Relaxed structures: Pnma NiSi(111) on R-3m Sb(0001)

3 cells of NiSi(111) on 7 of Sb(0001), with [10-1] along [10-10]; the film is strained by +3.2% and −3.3% in the plane and +0.3% along its normal. The learned potential PET-MAD placed the film on the substrate, for up to three pairs of terminations. DFT then relaxed up to 6 Å on each side of the interface, with the rest of the substrate held and the rest of the film rigid, and the same atoms of each slab alone.

The interface (60 Ni, 56 Sb and 60 Si atoms), relaxed in r2SCAN+rVV10:
176
Lattice="0 7.4992 0 -15.1538 -3.7496 0 0 0 40.32" pbc="T T F"
Sb -12.988 0.005 7.243
Sb -8.659 0.005 7.243
Sb -4.329 0.005 7.243
Sb 0.001 0.005 7.243
Sb -10.823 3.755 7.243
Sb -6.494 3.755 7.243
Sb -2.164 3.755 7.243
Sb -12.986 -2.495 8.744
Sb -15.151 1.255 8.744
Sb -10.821 1.255 8.744
Sb -6.492 1.255 8.744
Sb -2.162 1.255 8.744
Sb -8.657 5.004 8.744
Sb -4.327 5.004 8.744
Sb -15.149 -1.246 11.064
Sb -10.819 -1.246 11.064
Sb -6.49 -1.246 11.064
Sb -12.984 2.503 11.064
Sb -8.654 2.503 11.064
Sb -4.325 2.503 11.064
Sb -2.16 6.253 11.064
Sb -12.989 0 12.554
Sb -8.659 0 12.554
Sb -4.33 0 12.554
Sb 0 0 12.554
Sb -10.824 3.75 12.554
Sb -6.495 3.75 12.554
Sb -2.165 3.75 12.554
Sb -12.989 -2.5 14.816
Sb -10.824 1.25 14.816
Sb -6.495 1.25 14.816
Sb -2.165 1.25 14.816
Sb -8.659 4.999 14.816
Sb -4.33 4.999 14.816
Sb 0 4.999 14.816
Sb -6.502 -1.275 16.314
Sb -12.988 2.495 16.315
Sb -8.669 2.487 16.348
Sb -2.164 6.221 16.344
Sb -10.785 -1.229 16.354
Sb -0.004 2.449 16.385
Sb -4.336 2.491 16.352
Sb -0.068 7.371 18.354
Sb -4.393 -0.219 18.534
Sb -8.465 0.027 18.48
Sb -2.092 3.706 18.492
Sb -11.312 4.077 18.576
Sb -12.53 0.348 19.434
Sb -6.869 3.552 19.622
Sb -2.179 1.132 19.779
Sb -9.938 2.018 20.048
Sb -0.107 4.972 20.245
Sb -9.598 -1.932 20.308
Sb -4.044 4.976 20.404
Sb -13.501 -2.735 20.463
Sb -6.287 0.801 20.493
Ni -8.536 3.61 21.507
Ni -13.596 -0.375 21.573
Ni -3.6 -0.253 21.584
Ni -11.444 1.059 21.776
Ni -6.216 4.685 21.844
Ni -1.287 0.99 22.027
Si -9.728 -0.371 22.431
Si -14.746 3.305 22.519
Si -4.578 3.235 22.592
Ni -7.42 -0.216 22.677
Ni -12.464 3.452 22.748
Ni -2.338 3.441 22.835
Si -2.527 5.712 22.836
Si -5.214 -1.127 22.949
Si -7.656 2.038 22.893
Si -0.116 2.625 22.89
Si -10.246 2.665 22.853
Ni -0.303 4.919 22.927
Si -12.583 -1.819 22.97
Ni -5.352 1.169 23.052
Ni -10.34 4.922 23.054
Si -13.163 1.262 23.208
Si -8.017 5.093 23.209
Si -3.069 1.255 23.288
Ni -11.367 -0.286 24.027
Ni -6.328 3.446 24.054
Ni -1.279 7.149 24.086
Ni -14.258 -2.734 24.316
Ni -9.222 1.058 24.259
Ni -4.159 4.785 24.306
Si -7.495 -0.525 24.948
Si -12.541 3.174 24.984
Si -2.446 3.158 25.03
Ni -5.211 -0.415 25.199
Ni -10.26 3.321 25.199
Ni -0.158 3.312 25.176
Si -10.399 -1.926 25.307
Si -5.359 1.83 25.344
Si -0.293 5.544 25.312
Si -13.008 -1.218 25.441
Si -7.966 2.534 25.436
Si -2.899 6.259 25.45
Ni -13.184 1.019 25.538
Ni -8.134 4.796 25.526
Ni -3.096 1.007 25.583
Si -10.901 1.174 25.794
Si -0.808 1.156 25.802
Si -5.857 4.931 25.797
Ni -9.171 -0.41 26.486
Ni -14.221 3.323 26.503
Ni -4.128 3.345 26.516
Ni -12.023 -2.837 26.761
Ni -6.97 0.909 26.763
Ni -1.91 4.642 26.782
Si -5.249 -0.673 27.476
Si -10.301 3.076 27.476
Si -0.198 3.076 27.476
Ni -13.068 -0.53 27.7
Ni -2.966 -0.53 27.7
Ni -8.017 3.22 27.7
Si -13.236 1.716 27.84
Si -3.133 1.716 27.84
Si -8.185 5.466 27.84
Si -10.762 -1.35 27.926
Si -5.711 2.4 27.926
Si -0.659 6.15 27.926
Ni -10.934 0.896 28.066
Ni -0.831 0.896 28.066
Ni -5.882 4.645 28.066
Si -13.7 -2.71 28.291
Si -8.649 1.04 28.291
Si -3.598 4.79 28.291
Ni -6.93 -0.532 28.989
Ni -11.981 3.218 28.989
Ni -1.879 3.218 28.989
Ni -14.835 0.79 29.244
Ni -4.732 0.79 29.244
Ni -9.783 4.54 29.244
Si -13.092 -0.76 29.982
Si -8.041 2.99 29.982
Si -2.99 6.739 29.982
Ni -10.817 -0.612 30.144
Ni -5.766 3.138 30.144
Ni -0.715 6.887 30.144
Si -8.545 -1.467 30.435
Si -10.998 1.627 30.352
Si -0.895 1.627 30.352
Si -13.597 2.283 30.435
Si -3.494 2.283 30.435
Si -5.947 5.377 30.352
Ni -13.736 -2.946 30.55
Ni -8.685 0.803 30.55
Ni -3.634 4.553 30.55
Si -11.457 -2.76 30.749
Si -6.406 0.989 30.749
Si -1.354 4.739 30.749
Ni -14.767 -0.634 31.462
Ni -4.664 -0.634 31.462
Ni -9.716 3.116 31.462
Ni -12.585 0.703 31.826
Ni -2.482 0.703 31.826
Ni -7.534 4.453 31.826
Si -10.898 -0.785 32.498
Si -5.847 2.964 32.498
Si -0.795 6.714 32.498
Ni -8.565 -0.797 32.652
Ni -13.616 2.953 32.652
Ni -3.514 2.953 32.652
Si -13.969 -2.339 32.888
Si -6.254 -1.517 32.94
Si -8.918 1.411 32.888
Si -11.305 2.233 32.94
Si -1.203 2.233 32.94
Si -3.867 5.161 32.888
Ni -6.627 0.772 32.951
Ni -11.678 4.521 32.951
Ni -1.576 4.521 32.951
Si -14.508 0.963 33.126
Si -4.406 0.963 33.126
Si -9.457 4.713 33.126

The strained slab of Pnma NiSi(111) alone (60 Ni and 60 Si atoms), relaxed in r2SCAN+rVV10:
120
Lattice="0 7.4992 0 -15.1538 -3.7496 0 0 0 25.6" pbc="T T F"
Ni -13.469 -0.084 7.105
Ni -3.367 -0.083 7.105
Ni -8.418 3.666 7.105
Ni -11.204 1.022 7.483
Ni -1.101 1.022 7.483
Ni -6.152 4.771 7.483
Si -9.576 -0.503 7.839
Si -14.627 3.247 7.839
Si -4.525 3.247 7.839
Si -12.542 -1.786 8.126
Si -7.491 1.964 8.126
Si -2.44 5.713 8.126
Si -5.065 -0.976 8.177
Ni -7.301 -0.274 8.223
Si -10.117 2.773 8.177
Si -0.014 2.773 8.177
Ni -12.352 3.476 8.223
Ni -2.249 3.476 8.223
Ni -10.345 -2.514 8.506
Ni -5.294 1.236 8.506
Ni -0.242 4.985 8.506
Si -13.083 1.369 8.688
Si -2.981 1.369 8.688
Si -8.032 5.118 8.688
Ni -11.345 -0.334 9.463
Ni -6.294 3.416 9.463
Ni -1.243 7.165 9.464
Ni -14.264 -2.669 9.571
Ni -9.212 1.081 9.571
Ni -4.161 4.831 9.571
Si -7.503 -0.531 10.406
Si -12.554 3.219 10.406
Si -2.452 3.219 10.406
Ni -5.206 -0.427 10.559
Ni -10.257 3.323 10.559
Ni -0.155 3.323 10.559
Si -10.39 -1.927 10.74
Si -5.338 1.822 10.74
Si -0.287 5.572 10.74
Si -13.006 -1.24 10.784
Si -7.954 2.51 10.784
Si -2.903 6.26 10.784
Ni -13.167 1.015 10.95
Ni -3.065 1.015 10.95
Ni -8.116 4.765 10.949
Si -10.874 1.179 11.159
Si -0.771 1.179 11.159
Si -5.823 4.928 11.159
Ni -9.175 -0.388 11.896
Ni -14.226 3.361 11.896
Ni -4.124 3.361 11.896
Ni -12.017 -2.833 12.166
Ni -6.966 0.917 12.166
Ni -1.915 4.667 12.166
Si -5.253 -0.659 12.857
Si -10.304 3.09 12.857
Si -0.202 3.091 12.857
Ni -13.072 -0.516 13.081
Ni -2.969 -0.516 13.081
Ni -8.021 3.234 13.081
Si -8.188 -2.019 13.221
Si -13.239 1.731 13.221
Si -3.137 1.731 13.221
Si -10.765 -1.335 13.308
Si -5.714 2.414 13.308
Si -0.663 6.164 13.308
Ni -10.937 0.91 13.448
Ni -0.835 0.91 13.448
Ni -5.886 4.66 13.448
Si -13.704 -2.695 13.672
Si -8.652 1.054 13.672
Si -3.601 4.804 13.672
Ni -6.934 -0.518 14.37
Ni -11.985 3.232 14.37
Ni -1.882 3.232 14.37
Ni -14.838 0.804 14.626
Ni -4.736 0.804 14.626
Ni -9.787 4.554 14.626
Si -13.096 -0.746 15.364
Si -8.044 3.004 15.364
Si -2.993 6.753 15.364
Ni -10.82 -0.598 15.526
Ni -5.769 3.152 15.526
Ni -0.718 6.902 15.526
Si -11.002 1.641 15.734
Si -0.899 1.641 15.734
Si -5.95 5.391 15.734
Si -8.549 -1.453 15.817
Si -13.6 2.297 15.817
Si -3.498 2.297 15.817
Ni -13.74 -2.932 15.932
Ni -8.688 0.818 15.932
Ni -3.637 4.567 15.932
Si -11.46 -2.746 16.131
Si -6.409 1.004 16.131
Si -1.358 4.753 16.131
Ni -14.77 -0.619 16.844
Ni -4.668 -0.619 16.844
Ni -9.719 3.13 16.844
Ni -12.588 0.717 17.208
Ni -2.486 0.717 17.208
Ni -7.537 4.467 17.208
Si -10.901 -0.771 17.879
Si -5.85 2.979 17.879
Si -0.799 6.728 17.879
Ni -8.569 -0.782 18.034
Ni -13.62 2.967 18.034
Ni -3.517 2.967 18.034
Si -13.973 -2.324 18.27
Si -6.258 -1.503 18.322
Ni -6.631 0.786 18.333
Si -8.921 1.425 18.27
Si -11.309 2.247 18.322
Si -1.206 2.247 18.322
Ni -11.682 4.536 18.333
Ni -1.579 4.536 18.333
Si -3.87 5.175 18.27
Si -14.511 0.977 18.508
Si -4.409 0.977 18.508
Si -9.46 4.727 18.508

The interface (60 Ni, 56 Sb and 60 Si atoms), relaxed in r2SCAN+rVV10:
176
Lattice="0 7.4992 0 -15.1538 -3.7496 0 0 0 40.32" pbc="T T F"
Sb -12.988 0.005 7.138
Sb -8.659 0.005 7.138
Sb -4.329 0.005 7.138
Sb 0.001 0.005 7.138
Sb -10.823 3.755 7.138
Sb -6.494 3.755 7.138
Sb -2.164 3.755 7.138
Sb -12.986 -2.495 8.639
Sb -15.151 1.255 8.639
Sb -10.821 1.255 8.639
Sb -6.492 1.255 8.639
Sb -2.162 1.255 8.639
Sb -8.657 5.004 8.639
Sb -4.327 5.004 8.639
Sb -15.149 -1.246 10.959
Sb -10.819 -1.246 10.959
Sb -6.49 -1.246 10.959
Sb -12.984 2.503 10.959
Sb -8.654 2.503 10.959
Sb -4.325 2.503 10.959
Sb -2.16 6.253 10.959
Sb -12.989 0 12.448
Sb -8.659 0 12.448
Sb -4.33 0 12.448
Sb 0 0 12.448
Sb -10.824 3.75 12.448
Sb -6.495 3.75 12.448
Sb -2.165 3.75 12.448
Sb -12.989 -2.5 14.71
Sb -10.824 1.25 14.71
Sb -6.495 1.25 14.71
Sb -2.165 1.25 14.71
Sb -8.659 4.999 14.71
Sb -4.33 4.999 14.71
Sb 0 4.999 14.71
Sb -15.13 -1.309 16.228
Sb -6.527 -1.258 16.21
Sb -12.953 2.521 16.212
Sb -8.659 2.489 16.233
Sb -2.173 6.21 16.186
Sb -10.893 -1.213 16.272
Sb -4.261 2.527 16.293
Sb -4.403 -0.229 18.349
Sb -13.155 0.096 18.32
Sb -0.031 7.37 18.289
Sb -8.602 -0.192 18.443
Sb -1.872 3.776 18.443
Sb -11.104 3.906 18.574
Sb -6.622 3.608 19.421
Sb -2.194 1.168 19.563
Sb -10.872 1.272 19.737
Sb -13.356 -2.328 19.863
Sb -4.047 4.841 19.972
Sb -6.457 0.775 20.128
Sb -9.492 -2.033 20.584
Sb -14.9 1.583 20.569
Ni -12.585 0.429 21.592
Ni -7.569 4.173 21.627
Ni -2.383 0.476 21.86
Si -5.95 5.666 22.207
Si -10.894 1.968 22.301
Si -0.811 1.988 22.263
Ni -13.668 -2.049 22.368
Ni -3.66 5.464 22.406
Ni -8.571 1.809 22.523
Si -13.856 3.208 22.529
Si -11.451 -1.243 22.593
Si -8.798 -0.4 22.646
Si -6.279 2.613 22.586
Si -3.824 3.183 22.597
Si -1.42 6.182 22.623
Ni -6.528 0.338 22.67
Ni -11.595 4.029 22.924
Ni -1.515 3.997 22.919
Si -14.348 0.107 22.992
Si -4.266 0.191 23.006
Si -9.32 3.902 23.018
Ni -12.669 1.743 23.777
Ni -7.616 5.524 23.767
Ni -0.435 0.357 23.871
Ni -2.576 1.791 23.863
Ni -10.507 0.392 23.96
Ni -5.416 4.217 24.027
Si -13.826 -1.797 24.66
Si -8.761 2.008 24.744
Si -3.697 5.765 24.684
Ni -6.468 1.874 24.888
Ni -11.533 -1.888 24.951
Si -6.624 -0.366 25.039
Ni -1.404 5.609 24.964
Si -14.309 2.68 25.122
Si -11.715 3.351 25.116
Si -1.588 3.376 25.137
Si -9.239 -1.07 25.155
Si -4.195 2.697 25.182
Ni -14.446 0.398 25.291
Ni -4.347 0.426 25.308
Ni -9.434 4.164 25.308
Si -12.172 0.254 25.518
Si -2.053 0.257 25.515
Si -7.135 4.033 25.509
Ni -10.452 1.838 26.234
Ni -0.337 1.842 26.22
Ni -5.397 5.624 26.229
Ni -13.309 -3.218 26.493
Ni -8.241 0.532 26.502
Ni -3.212 4.307 26.507
Si -11.586 -1.632 27.208
Si -6.535 2.117 27.208
Si -1.483 5.867 27.208
Ni -9.302 -1.776 27.432
Ni -14.354 1.974 27.432
Ni -4.251 1.974 27.432
Si -14.521 -0.272 27.572
Si -4.419 -0.272 27.572
Si -9.47 3.477 27.572
Si -6.996 -0.956 27.659
Si -12.047 2.794 27.659
Si -1.945 2.794 27.659
Ni -12.219 0.548 27.799
Ni -2.116 0.548 27.799
Ni -7.167 4.298 27.799
Si -14.985 -3.346 28.023
Si -9.934 0.404 28.023
Si -4.883 4.154 28.023
Ni -13.268 -1.792 28.695
Ni -8.216 1.958 28.695
Ni -3.165 5.707 28.695
Ni -6.023 0.65 28.985
Ni -11.075 4.4 28.985
Ni -0.972 4.4 28.985
Si -9.352 -1.523 29.702
Si -14.403 2.226 29.702
Si -4.301 2.226 29.702
Ni -7.063 -1.676 29.914
Ni -12.114 2.074 29.914
Ni -2.012 2.074 29.914
Si -14.894 -0.888 30.101
Si -4.791 -0.888 30.101
Si -12.302 -0.179 30.06
Si -2.2 -0.179 30.06
Si -9.842 2.861 30.101
Si -7.251 3.571 30.06
Ni -15.047 -3.128 30.31
Ni -9.996 0.621 30.31
Ni -4.945 4.371 30.31
Si -7.702 0.491 30.489
Si -12.753 4.241 30.489
Si -2.65 4.241 30.489
Ni -11.054 -1.654 31.199
Ni -6.003 2.096 31.199
Ni -0.952 5.845 31.199
Ni -13.975 0.693 31.406
Ni -3.872 0.693 31.406
Ni -8.923 4.443 31.406
Ni -15.034 -1.468 32.346
Si -7.227 -1.472 32.258
Si -12.279 2.277 32.258
Ni -9.983 2.282 32.346
Si -2.176 2.277 32.258
Ni -4.932 6.032 32.346
Si -12.745 -0.807 32.609
Si -7.693 2.943 32.609
Si -2.642 6.693 32.609
Ni -13.109 -3.067 32.672
Si -10.469 0.148 32.733
Si -0.366 0.148 32.733
Ni -8.058 0.682 32.672
Si -5.417 3.897 32.733
Ni -3.007 4.432 32.672
Si -5.757 0.552 32.95
Si -10.808 4.302 32.95
Si -0.706 4.302 32.95
Ni -9.249 -1.574 33.249
Ni -14.3 2.175 33.249
Ni -4.197 2.175 33.249

The strained slab of Pnma NiSi(111) alone (60 Ni and 60 Si atoms), relaxed in r2SCAN+rVV10:
120
Lattice="0 7.4992 0 -15.1538 -3.7496 0 0 0 25.6" pbc="T T F"
Ni -12.272 0.263 7.114
Ni -2.169 0.263 7.114
Ni -7.221 4.012 7.114
Si -10.727 1.903 7.424
Si -0.624 1.903 7.424
Si -5.675 5.653 7.424
Si -11.115 -1.474 7.716
Si -8.792 -0.527 7.746
Si -6.064 2.276 7.716
Si -13.843 3.223 7.746
Si -3.741 3.223 7.746
Si -1.013 6.026 7.715
Ni -13.49 -2.028 7.765
Ni -8.439 1.722 7.765
Ni -3.388 5.471 7.765
Si -14.3 0.137 8.115
Ni -6.503 0.136 8.063
Si -4.197 0.137 8.115
Ni -11.555 3.886 8.063
Si -9.248 3.887 8.115
Ni -1.452 3.886 8.063
Ni -12.628 1.736 8.969
Ni -2.525 1.736 8.969
Ni -7.576 5.486 8.969
Ni -10.471 0.348 9.174
Ni -0.369 0.349 9.174
Ni -5.42 4.098 9.174
Si -13.829 -1.787 9.931
Si -8.777 1.963 9.931
Si -3.726 5.712 9.931
Ni -11.535 -1.925 10.111
Ni -6.483 1.825 10.111
Ni -1.432 5.574 10.111
Si -9.224 -1.114 10.338
Si -6.63 -0.425 10.29
Si -14.276 2.635 10.338
Si -4.173 2.635 10.338
Si -11.681 3.325 10.29
Si -1.579 3.325 10.29
Ni -14.454 0.386 10.473
Ni -4.352 0.386 10.473
Ni -9.403 4.136 10.472
Si -12.168 0.227 10.697
Si -2.065 0.227 10.697
Si -7.117 3.977 10.697
Ni -10.454 1.807 11.441
Ni -0.352 1.807 11.441
Ni -5.403 5.556 11.441
Ni -13.308 -3.256 11.702
Ni -8.257 0.494 11.702
Ni -3.206 4.243 11.702
Si -11.595 -1.674 12.398
Si -6.544 2.076 12.398
Si -1.493 5.825 12.398
Ni -9.312 -1.817 12.622
Ni -14.363 1.932 12.622
Ni -4.261 1.932 12.622
Si -7.005 -0.998 12.848
Si -14.531 -0.314 12.762
Si -4.428 -0.314 12.762
Si -12.057 2.752 12.848
Si -1.954 2.752 12.848
Si -9.479 3.435 12.762
Ni -12.228 0.506 12.989
Ni -2.126 0.506 12.989
Ni -7.177 4.256 12.989
Si -14.995 -3.387 13.213
Si -9.944 0.362 13.213
Si -4.892 4.112 13.213
Ni -13.277 -1.834 13.885
Ni -8.226 1.916 13.885
Ni -3.175 5.666 13.885
Ni -6.033 0.609 14.175
Ni -11.084 4.358 14.175
Ni -0.982 4.358 14.175
Si -9.361 -1.565 14.892
Si -14.413 2.185 14.892
Si -4.31 2.185 14.892
Ni -7.072 -1.718 15.104
Ni -12.124 2.032 15.104
Ni -2.021 2.032 15.104
Si -14.903 -0.93 15.291
Si -4.801 -0.93 15.291
Si -12.312 -0.221 15.25
Si -2.209 -0.221 15.25
Si -9.852 2.82 15.291
Si -7.261 3.529 15.25
Ni -15.057 -3.17 15.5
Ni -10.006 0.58 15.5
Ni -4.955 4.329 15.5
Si -7.711 0.449 15.679
Si -12.762 4.199 15.679
Si -2.66 4.199 15.679
Ni -11.064 -1.695 16.389
Ni -6.012 2.054 16.389
Ni -0.961 5.804 16.389
Ni -13.984 0.652 16.596
Ni -3.882 0.652 16.596
Ni -8.933 4.401 16.596
Si -7.237 -1.514 17.448
Si -12.288 2.236 17.448
Si -2.186 2.236 17.448
Ni -15.044 -1.509 17.536
Ni -9.992 2.24 17.536
Ni -4.941 5.99 17.536
Si -12.754 -0.848 17.799
Si -7.703 2.901 17.799
Si -2.652 6.651 17.799
Ni -13.118 -3.109 17.862
Si -10.478 0.106 17.923
Si -0.376 0.106 17.923
Ni -8.067 0.641 17.862
Si -5.427 3.856 17.923
Ni -3.016 4.39 17.862
Si -5.767 0.51 18.14
Si -10.818 4.26 18.14
Si -0.715 4.26 18.14
Ni -9.258 -1.616 18.439
Ni -14.309 2.134 18.439
Ni -4.207 2.134 18.439

The interface (60 Ni, 56 Sb and 60 Si atoms), relaxed in r2SCAN+rVV10:
176
Lattice="0 7.4992 0 -15.1538 -3.7496 0 0 0 40.32" pbc="T T F"
Sb -12.988 0.005 6.956
Sb -8.659 0.005 6.956
Sb -4.329 0.005 6.956
Sb 0.001 0.005 6.956
Sb -10.823 3.755 6.956
Sb -6.494 3.755 6.956
Sb -2.164 3.755 6.956
Sb -12.986 -2.495 8.457
Sb -15.151 1.255 8.457
Sb -10.821 1.255 8.457
Sb -6.492 1.255 8.457
Sb -2.162 1.255 8.457
Sb -8.657 5.004 8.457
Sb -4.327 5.004 8.457
Sb -15.149 -1.246 10.777
Sb -10.819 -1.246 10.777
Sb -6.49 -1.246 10.777
Sb -12.984 2.503 10.777
Sb -8.654 2.503 10.777
Sb -4.325 2.503 10.777
Sb -2.16 6.253 10.777
Sb -12.989 0 12.267
Sb -8.659 0 12.267
Sb -4.33 0 12.267
Sb 0 0 12.267
Sb -10.824 3.75 12.267
Sb -6.495 3.75 12.267
Sb -2.165 3.75 12.267
Sb -12.989 -2.5 14.529
Sb -10.824 1.25 14.529
Sb -6.495 1.25 14.529
Sb -2.165 1.25 14.529
Sb -8.659 4.999 14.529
Sb -4.33 4.999 14.529
Sb 0 4.999 14.529
Sb -4.349 2.499 16.024
Sb -10.793 -1.277 16.051
Sb -15.137 -1.225 16.053
Sb -6.446 -1.201 16.131
Sb -13.002 2.525 16.051
Sb -8.635 2.502 16.051
Sb -2.18 6.2 16.053
Sb -10.849 3.629 18.099
Sb -12.986 0.035 18.236
Sb -4.049 -0.003 18.182
Sb -2.23 3.632 18.168
Sb -8.735 0.01 18.308
Sb -0.22 0.019 18.279
Sb -6.536 3.744 18.329
Sb -12.996 -2.578 19.462
Sb -6.373 1.164 19.616
Sb -0.111 4.956 19.572
Sb -8.811 4.97 19.809
Sb -4.202 5.105 19.753
Sb -10.902 1.276 20.034
Sb -1.909 1.455 20.352
Si -2.473 5.408 21.89
Si -12.429 -2.138 21.962
Si -7.493 1.574 21.984
Ni -10.127 -2.394 22.123
Si -5.381 -1.024 22.103
Si -0.317 2.786 22.142
Ni -0.195 5.064 22.062
Ni -5.276 1.242 22.163
Si -10.452 2.868 22.193
Si -7.889 -1.671 22.288
Si -13.212 2.113 22.365
Si -3.416 2.424 22.415
Si -10.866 -0.23 22.459
Ni -3.076 0.001 22.464
Ni -8.174 3.601 22.519
Ni -13.226 -0.131 22.595
Si -5.874 3.51 22.63
Si -0.734 7.281 22.597
Ni -14.269 -2.434 23.373
Ni -9.278 1.309 23.353
Ni -4.202 4.998 23.399
Ni -1.988 3.762 23.523
Ni -7.053 -0.031 23.593
Ni -12.122 3.72 23.55
Si -10.369 -2.148 24.346
Si -0.258 5.341 24.323
Si -5.338 1.573 24.369
Ni -13.129 1.442 24.642
Ni -3.03 1.46 24.565
Ni -8.086 5.184 24.577
Si -0.752 2.27 24.741
Si -8.268 2.922 24.73
Si -3.204 6.694 24.657
Si -13.325 -0.815 24.751
Si -10.86 2.272 24.763
Si -5.785 5.992 24.767
Ni -11.047 -0.007 24.878
Ni -0.926 0.006 24.921
Ni -5.977 3.729 24.957
Si -8.75 -0.138 25.121
Si -13.787 3.598 25.13
Si -3.66 3.601 25.15
Ni -1.963 5.187 25.841
Ni -12.055 -2.327 25.852
Ni -7.017 1.418 25.877
Ni -14.929 0.117 26.129
Ni -4.816 0.102 26.124
Ni -9.863 3.866 26.137
Si -3.098 1.703 26.829
Si -8.146 5.462 26.835
Si -13.198 1.719 26.868
Ni -10.923 1.55 27.056
Ni -0.82 1.55 27.056
Ni -5.872 5.299 27.056
Si -11.09 -0.697 27.196
Si -6.039 3.053 27.196
Si -0.988 6.802 27.196
Si -13.668 -1.38 27.283
Si -8.617 2.369 27.283
Si -3.565 6.119 27.283
Ni -8.788 0.124 27.423
Ni -13.839 3.873 27.423
Ni -3.737 3.873 27.423
Si -6.503 -0.02 27.647
Si -11.555 3.729 27.647
Si -1.452 3.729 27.647
Ni -9.835 -2.211 28.323
Ni -14.886 1.538 28.323
Ni -4.784 1.538 28.323
Ni -12.689 0.229 28.617
Ni -2.587 0.229 28.617
Ni -7.638 3.978 28.617
Si -10.982 1.804 29.33
Si -0.879 1.804 29.33
Si -5.93 5.554 29.33
Ni -13.742 -2.102 29.542
Ni -8.69 1.648 29.542
Ni -3.639 5.397 29.542
Si -11.464 -1.311 29.738
Si -8.854 -0.619 29.702
Si -6.413 2.439 29.738
Si -13.905 3.13 29.702
Si -3.802 3.13 29.702
Si -1.362 6.189 29.738
Ni -6.569 0.198 29.917
Ni -11.62 3.948 29.917
Ni -1.517 3.948 29.917
Si -14.375 0.09 30.107
Si -4.273 0.09 30.107
Si -9.324 3.84 30.107
Ni -12.649 1.68 30.896
Ni -2.547 1.68 30.896
Ni -7.598 5.43 30.896
Ni -10.521 0.277 31.007
Ni -0.418 0.277 31.007
Ni -5.47 4.027 31.007
Si -13.814 -1.804 31.817
Si -8.762 1.946 31.817
Si -3.711 5.696 31.817
Ni -11.505 -1.923 31.97
Ni -6.454 1.827 31.97
Ni -1.403 5.577 31.97
Si -9.302 -1.186 32.311
Si -6.7 -0.387 32.271
Ni -14.553 0.31 32.318
Ni -4.45 0.31 32.318
Si -14.354 2.564 32.311
Si -4.251 2.564 32.311
Si -11.751 3.362 32.271
Si -1.649 3.362 32.271
Ni -9.501 4.059 32.318
Si -12.268 0.113 32.638
Si -2.165 0.113 32.638
Si -7.217 3.863 32.638
Ni -10.656 1.636 33.009
Ni -0.554 1.636 33.009
Ni -5.605 5.386 33.009
Ni -13.429 -3.274 33.41
Ni -8.378 0.475 33.41
Ni -3.326 4.225 33.41

The strained slab of Pnma NiSi(111) alone (60 Ni and 60 Si atoms), relaxed in r2SCAN+rVV10:
120
Lattice="0 7.4992 0 -15.1538 -3.7496 0 0 0 25.6" pbc="T T F"
Si -12.315 -2.144 7.114
Si -7.264 1.606 7.114
Si -2.212 5.356 7.114
Si -5.452 -0.905 7.235
Si -10.504 2.844 7.235
Si -0.401 2.844 7.235
Ni -10.105 -2.408 7.302
Si -7.878 -1.721 7.344
Ni -5.054 1.342 7.302
Si -12.929 2.029 7.344
Si -2.827 2.029 7.344
Ni -0.003 5.091 7.302
Ni -13.203 -0.181 7.595
Ni -3.1 -0.181 7.595
Ni -8.152 3.568 7.595
Si -10.843 -0.201 7.662
Si -5.792 3.549 7.662
Si -0.741 7.298 7.662
Ni -14.277 -2.424 8.366
Ni -9.226 1.325 8.366
Ni -4.175 5.075 8.366
Ni -7.045 -0.022 8.735
Ni -12.096 3.728 8.735
Ni -1.994 3.728 8.735
Si -10.37 -2.143 9.475
Si -5.319 1.606 9.475
Si -0.268 5.356 9.475
Ni -13.13 1.431 9.684
Ni -3.028 1.432 9.684
Ni -8.079 5.181 9.684
Si -13.29 -0.835 9.786
Si -10.813 2.254 9.847
Si -0.711 2.254 9.847
Si -8.238 2.914 9.786
Si -5.762 6.003 9.847
Si -3.187 6.664 9.786
Ni -11.011 0.011 10.036
Ni -0.909 0.011 10.036
Ni -5.96 3.761 10.036
Si -8.736 -0.134 10.211
Si -13.787 3.616 10.211
Si -3.685 3.616 10.211
Ni -12.058 -2.333 10.979
Ni -7.006 1.417 10.979
Ni -1.955 5.166 10.979
Ni -14.902 0.103 11.225
Ni -4.799 0.103 11.225
Ni -9.85 3.852 11.225
Si -13.183 1.704 11.932
Si -3.081 1.704 11.932
Si -8.132 5.453 11.932
Ni -10.908 1.541 12.154
Ni -0.806 1.541 12.154
Ni -5.857 5.291 12.154
Si -11.076 -0.705 12.294
Si -6.024 3.045 12.294
Si -0.973 6.794 12.294
Si -13.653 -1.388 12.381
Si -8.602 2.361 12.381
Si -3.551 6.111 12.381
Ni -8.773 0.116 12.521
Ni -13.825 3.865 12.521
Ni -3.722 3.865 12.521
Si -6.489 -0.028 12.745
Si -11.54 3.721 12.745
Si -1.437 3.721 12.745
Ni -9.82 -2.219 13.421
Ni -14.871 1.53 13.421
Ni -4.769 1.53 13.421
Ni -12.674 0.22 13.715
Ni -2.572 0.22 13.715
Ni -7.623 3.97 13.715
Si -10.967 1.796 14.428
Si -0.864 1.796 14.428
Si -5.915 5.546 14.428
Ni -13.727 -2.11 14.64
Ni -8.676 1.64 14.64
Ni -3.624 5.389 14.64
Si -11.449 -1.319 14.836
Si -8.839 -0.627 14.8
Si -6.398 2.431 14.836
Si -13.89 3.122 14.8
Si -3.788 3.122 14.8
Si -1.347 6.18 14.836
Ni -6.554 0.19 15.015
Ni -11.605 3.94 15.015
Ni -1.503 3.94 15.015
Si -14.361 0.082 15.204
Si -4.258 0.082 15.204
Si -9.309 3.832 15.204
Ni -12.634 1.672 15.994
Ni -2.532 1.672 15.994
Ni -7.583 5.421 15.994
Ni -10.506 0.269 16.105
Ni -0.404 0.269 16.105
Ni -5.455 4.018 16.105
Si -13.799 -1.812 16.915
Si -8.748 1.938 16.915
Si -3.696 5.688 16.915
Ni -11.491 -1.931 17.067
Ni -6.439 1.819 17.067
Ni -1.388 5.569 17.067
Si -9.288 -1.194 17.409
Si -6.685 -0.395 17.369
Ni -14.538 0.302 17.416
Ni -4.435 0.302 17.416
Si -14.339 2.555 17.409
Si -4.236 2.555 17.409
Si -11.737 3.354 17.369
Si -1.634 3.354 17.369
Ni -9.487 4.051 17.416
Si -12.253 0.105 17.736
Si -2.151 0.105 17.736
Si -7.202 3.855 17.736
Ni -10.641 1.628 18.107
Ni -0.539 1.628 18.107
Ni -5.59 5.378 18.107
Ni -13.414 -3.282 18.508
Ni -8.363 0.467 18.508
Ni -3.312 4.217 18.508
